Relaxed structures: Fm-3m Mg2Si(111) on P63/mmc MoSe2(0001)

4 cells of Mg2Si(111) on 7 of MoSe2(0001), with [1-10] along [5-4-10]; the film is strained by −2.1% and −2.1% in the plane and +1.1% along its normal. The learned potential PET-MAD placed the film on the substrate, for up to three pairs of terminations. DFT then relaxed up to 6 Å on each side of the interface, with the rest of the substrate held and the rest of the film rigid, and the same atoms of each slab alone.

The interface (56 Mg, 28 Mo, 56 Se and 28 Si atoms), relaxed in r2SCAN+rVV10:
168
Lattice="-1.655 8.5995 0 -6.6199 -5.733 0 0 0 64" pbc="T T F"
Se -6.615 -1.911 7.278
Se -3.305 -1.911 7.278
Se -4.96 0.955 7.278
Se -1.65 0.955 7.278
Se -6.615 3.822 7.278
Se -3.305 3.822 7.278
Se -1.65 6.688 7.278
Mo -6.617 -3.823 8.933
Mo -4.962 -0.956 8.933
Mo -1.652 -0.956 8.933
Mo -6.617 1.91 8.933
Mo -3.307 1.91 8.933
Mo -4.962 4.777 8.933
Mo -1.652 4.777 8.933
Se -6.617 -1.912 10.582
Se -3.307 -1.912 10.582
Se -4.962 0.954 10.582
Se -1.653 0.954 10.582
Se -6.617 3.821 10.582
Se -3.308 3.821 10.582
Se -1.653 6.687 10.582
Se -6.62 -3.822 13.867
Se -4.965 -0.955 13.867
Se -1.655 -0.956 13.867
Se -6.62 1.911 13.867
Se -3.31 1.911 13.867
Se -4.965 4.777 13.867
Se -1.655 4.777 13.867
Mo -6.62 -1.911 15.526
Mo -3.31 -1.911 15.526
Mo -4.965 0.956 15.526
Mo -1.655 0.955 15.526
Mo -6.62 3.822 15.526
Mo -3.31 3.822 15.526
Mo -1.655 6.689 15.526
Se -6.62 -3.822 17.185
Se -4.965 -0.955 17.185
Se -1.655 -0.956 17.185
Se -6.62 1.911 17.185
Se -3.31 1.911 17.185
Se -4.965 4.777 17.185
Se -1.655 4.777 17.185
Se -6.62 -1.911 20.43
Se -3.31 -1.911 20.43
Se -4.965 0.956 20.43
Se -1.655 0.955 20.43
Se -6.62 3.822 20.43
Se -3.31 3.822 20.43
Se -1.655 6.689 20.43
Mo -6.62 -3.822 22.089
Mo -4.965 -0.955 22.089
Mo -1.655 -0.956 22.089
Mo -6.62 1.911 22.089
Mo -3.31 1.911 22.089
Mo -4.965 4.777 22.089
Mo -1.655 4.777 22.089
Se -6.62 -1.911 23.748
Se -3.31 -1.911 23.748
Se -4.965 0.956 23.748
Se -1.655 0.955 23.748
Se -6.62 3.822 23.748
Se -3.31 3.822 23.748
Se -1.655 6.689 23.748
Se -6.625 -3.809 26.937
Se -4.976 -0.935 26.945
Se -1.665 -0.944 26.917
Se -6.623 1.942 26.943
Se -4.96 4.79 26.944
Se -1.655 4.788 26.936
Se -3.325 1.926 26.957
Mo -6.625 -1.903 28.597
Mo -3.312 -1.897 28.589
Mo -4.988 0.97 28.613
Mo -1.659 0.953 28.59
Mo -3.3 3.844 28.609
Mo -6.627 3.856 28.603
Mo -1.666 6.709 28.581
Se -1.66 -0.952 30.238
Se -6.64 -3.816 30.267
Se -4.972 -0.945 30.27
Se -3.313 1.914 30.252
Se -6.654 1.951 30.259
Se -4.948 4.807 30.269
Se -1.641 4.81 30.26
Mg -6.635 -1.39 32.923
Mg -7.442 2.884 32.946
Mg -3.332 1.484 32.98
Mg -4.184 5.739 32.951
Si -5.002 -3.322 33.84
Si -1.671 -0.454 33.819
Si -2.504 3.857 33.848
Si -5.803 0.968 33.861
Mg -4.155 -0.941 34.773
Mg -0.851 1.939 34.769
Mg -4.992 3.367 34.785
Mg -1.675 6.235 34.77
Mg -4.989 -3.309 36.598
Mg -1.67 -0.439 36.592
Mg -5.808 0.983 36.602
Mg -2.503 3.86 36.598
Si -4.153 -0.927 37.562
Si -0.85 1.945 37.562
Si -4.988 3.376 37.562
Si -1.675 6.245 37.562
Mg -6.641 -1.404 38.486
Mg -3.331 1.463 38.486
Mg -7.469 2.896 38.486
Mg -4.159 5.763 38.486
Mg -4.159 -0.926 40.313
Mg -0.849 1.941 40.313
Mg -4.986 3.374 40.313
Mg -1.677 6.241 40.313
Si -6.64 -1.403 41.246
Si -3.33 1.463 41.246
Si -7.468 2.896 41.246
Si -4.158 5.763 41.246
Mg -4.986 -3.315 42.177
Mg -1.676 -0.448 42.177
Mg -5.814 0.985 42.177
Mg -2.504 3.852 42.177
Mg -6.641 -1.403 44.003
Mg -3.331 1.463 44.003
Mg -7.469 2.896 44.003
Mg -4.159 5.763 44.003
Si -4.985 -3.314 44.936
Si -1.675 -0.448 44.936
Si -5.813 0.985 44.936
Si -2.503 3.852 44.936
Mg -4.159 -0.926 45.867
Mg -0.849 1.941 45.867
Mg -4.986 3.374 45.867
Mg -1.676 6.24 45.867
Mg -4.986 -3.314 47.694
Mg -1.677 -0.448 47.694
Mg -5.814 0.985 47.694
Mg -2.504 3.852 47.694
Si -4.158 -0.926 48.626
Si -0.848 1.941 48.626
Si -4.985 3.374 48.626
Si -1.675 6.241 48.626
Mg -6.641 -1.404 49.557
Mg -3.331 1.463 49.557
Mg -7.469 2.896 49.557
Mg -4.159 5.763 49.557
Mg -4.159 -0.926 51.384
Mg -0.849 1.941 51.384
Mg -4.986 3.374 51.384
Mg -1.677 6.241 51.384
Si -6.64 -1.403 52.298
Si -3.33 1.463 52.298
Si -7.468 2.897 52.298
Si -4.158 5.763 52.298
Mg -4.985 -3.315 53.244
Mg -1.675 -0.448 53.244
Mg -5.813 0.985 53.244
Mg -2.503 3.852 53.244
Mg -6.64 -1.403 55.026
Mg -3.33 1.463 55.026
Mg -7.467 2.897 55.026
Mg -4.157 5.763 55.026
Si -4.984 -3.314 56.026
Si -1.674 -0.447 56.026
Si -5.811 0.986 56.026
Si -2.501 3.852 56.026
Mg -4.157 -0.924 56.766
Mg -0.847 1.943 56.766
Mg -4.984 3.376 56.766
Mg -1.674 6.243 56.766

The strained slab of Fm-3m Mg2Si(111) alone (56 Mg and 28 Si atoms), relaxed in r2SCAN+rVV10:
84
Lattice="-1.655 8.5995 0 -6.6199 -5.733 0 0 0 38.4" pbc="T T F"
Mg -6.643 -1.387 7.361
Mg -3.333 1.479 7.361
Mg -7.471 2.913 7.361
Mg -4.161 5.779 7.361
Si -4.989 -3.299 8.09
Si -1.679 -0.432 8.09
Si -5.816 1.001 8.09
Si -2.506 3.868 8.09
Mg -4.161 -0.91 9.081
Mg -0.851 1.957 9.081
Mg -4.988 3.39 9.081
Mg -1.678 6.257 9.081
Mg -4.987 -3.296 10.884
Mg -1.677 -0.429 10.884
Mg -5.815 1.004 10.884
Mg -2.505 3.87 10.884
Si -4.159 -0.907 11.824
Si -0.849 1.96 11.824
Si -4.987 3.393 11.824
Si -1.677 6.259 11.824
Mg -6.641 -1.384 12.752
Mg -3.331 1.483 12.752
Mg -7.469 2.916 12.752
Mg -4.159 5.782 12.752
Mg -4.159 -0.906 14.579
Mg -0.849 1.96 14.579
Mg -4.987 3.394 14.579
Mg -1.677 6.26 14.579
Si -6.64 -1.384 15.511
Si -3.33 1.483 15.511
Si -7.468 2.916 15.511
Si -4.158 5.782 15.511
Mg -4.986 -3.295 16.442
Mg -1.676 -0.428 16.442
Mg -5.814 1.005 16.442
Mg -2.504 3.871 16.442
Mg -6.642 -1.384 18.269
Mg -3.332 1.483 18.269
Mg -7.469 2.916 18.269
Mg -4.159 5.782 18.269
Si -4.985 -3.295 19.202
Si -1.675 -0.428 19.202
Si -5.813 1.005 19.202
Si -2.503 3.872 19.202
Mg -4.159 -0.906 20.133
Mg -0.849 1.96 20.133
Mg -4.986 3.393 20.133
Mg -1.676 6.26 20.133
Mg -4.987 -3.295 21.959
Mg -1.677 -0.428 21.959
Mg -5.814 1.005 21.959
Mg -2.504 3.872 21.959
Si -4.158 -0.906 22.892
Si -0.848 1.96 22.892
Si -4.985 3.394 22.892
Si -1.675 6.26 22.892
Mg -6.641 -1.384 23.823
Mg -3.331 1.483 23.823
Mg -7.469 2.916 23.823
Mg -4.159 5.782 23.823
Mg -4.159 -0.906 25.65
Mg -0.849 1.96 25.65
Mg -4.987 3.394 25.65
Mg -1.677 6.26 25.65
Si -6.64 -1.384 26.564
Si -3.33 1.483 26.564
Si -7.468 2.916 26.564
Si -4.158 5.783 26.564
Mg -4.985 -3.295 27.51
Mg -1.675 -0.429 27.51
Mg -5.813 1.005 27.51
Mg -2.503 3.871 27.51
Mg -6.64 -1.384 29.291
Mg -3.33 1.483 29.291
Mg -7.467 2.916 29.291
Mg -4.157 5.783 29.291
Si -4.984 -3.294 30.291
Si -1.674 -0.428 30.291
Si -5.811 1.006 30.291
Si -2.501 3.872 30.291
Mg -4.157 -0.904 31.032
Mg -0.847 1.962 31.032
Mg -4.984 3.396 31.032
Mg -1.674 6.262 31.032
